Relaxed crystal structures

Zr4CO (Pnc2), relaxed in r2SCAN:
{"group": "Pnc2", "cell": {"a": 5.736, "b": 5.285, "c": 6.51}, "sites": [["Zr", "4c", 0.169, 0.2453, 0], ["Zr", "4c", 0.3326, 0.7394, 0.2467], ["C", "2a", 0, 0, 0.7512], ["O", "2b", 0.5, 0, 0.9992]]}

Zr4C2O (C2/m), relaxed in r2SCAN:
{"group": "C2/m", "cell": {"a": 10.922, "b": 3.308, "c": 5.728, "beta": 101.02}, "sites": [["Zr", "4i", 0.1338, 0, 0.3691], ["Zr", "4i", 0.3696, 0, 0.1195], ["C", "4i", 0.2486, 0, 0.7519], ["O", "2a", 0, 0, 0]]}

Zr4C3O (C2/m), relaxed in r2SCAN:
{"group": "C2/m", "cell": {"a": 10.995, "b": 3.312, "c": 5.734, "beta": 100.01}, "sites": [["Zr", "4i", 0.1255, 0, 0.3808], ["Zr", "4i", 0.369, 0, 0.1311], ["C", "4i", 0.2487, 0, 0.7537], ["C", "2d", 0.5, 0, 0.5], ["O", "2a", 0, 0, 0]]}
